Relaxed point defects in RaSr2Ge2Si2Se (I4cm)

Each is one defect in a periodic cell, named by the atoms that it adds and removes. Nearby atoms may have rearranged, and its site needn't be the most stable one. Unless it was free, the lattice is the bulk crystal's, which may come from another functional.

One Se vacancy (Ge16Ra8Se7Si16Sr16), relaxed in r2SCAN+rVV10:
63
Lattice="-8.529 -8.529 0 8.529 -8.529 0 0 -17.0581 12.725" pbc="T T T"
Se -4.265 -12.794 0.002
Se 4.265 -12.794 0.002
Se 0 -8.529 0
Ge 3.333 -16.155 2.298
Ge -0.903 -13.725 2.298
Ge -7.626 -11.862 2.298
Ge 0.913 -11.88 2.325
Ge -3.351 -9.443 2.325
Ge 5.196 -9.432 2.298
Ge 3.351 -7.616 2.325
Ge -0.913 -5.179 2.325
Ra 0 -17.058 3.094
Ra -4.265 -12.794 3.186
Ra 4.265 -12.794 3.186
Ra 0 -8.529 3.181
Si -0.854 -20.457 4.022
Si 3.399 -17.912 4.022
Si -3.399 -16.204 4.022
Si 5.113 -16.193 4.022
Si 0.854 -13.659 4.022
Si -7.664 -13.642 4.022
Si -0.865 -11.945 4.022
Si 3.416 -9.394 4.022
Sr -1.518 -22.839 6.316
Sr 1.516 -19.795 6.316
Sr -2.737 -18.574 6.316
Sr 5.781 -18.576 6.316
Sr -5.781 -15.54 6.316
Sr 2.737 -15.542 6.316
Sr -1.516 -14.321 6.316
Sr 1.518 -11.277 6.316
Se -4.265 -21.323 6.364
Se 4.265 -21.323 6.364
Se 0 -17.058 6.361
Se 0 -8.529 6.363
Ge -3.361 -24.665 8.709
Ge 0.922 -22.226 8.709
Ge -0.911 -20.401 8.707
Ge 7.607 -20.419 8.709
Ge -5.168 -17.98 8.709
Ge 3.343 -17.969 8.707
Ge -3.343 -16.147 8.707
Ge 0.911 -13.715 8.707
Ra 0 -25.587 9.546
Ra -4.265 -21.323 9.543
Ra 4.265 -21.323 9.543
Ra 0 -17.058 9.633
Si 0.855 -28.999 10.409
Si -3.412 -26.442 10.409
Si -5.143 -24.738 10.43
Si 3.412 -24.733 10.409
Si -0.855 -22.176 10.409
Si 7.68 -22.201 10.43
Si 0.849 -20.444 10.43
Si -3.386 -17.907 10.43
Sr 1.547 -31.331 12.683
Sr -1.519 -28.328 12.679
Sr -5.744 -27.134 12.683
Sr 2.74 -27.106 12.679
Sr -2.74 -24.068 12.679
Sr 5.744 -24.04 12.683
Sr 1.519 -22.847 12.679
Sr -1.547 -19.843 12.683
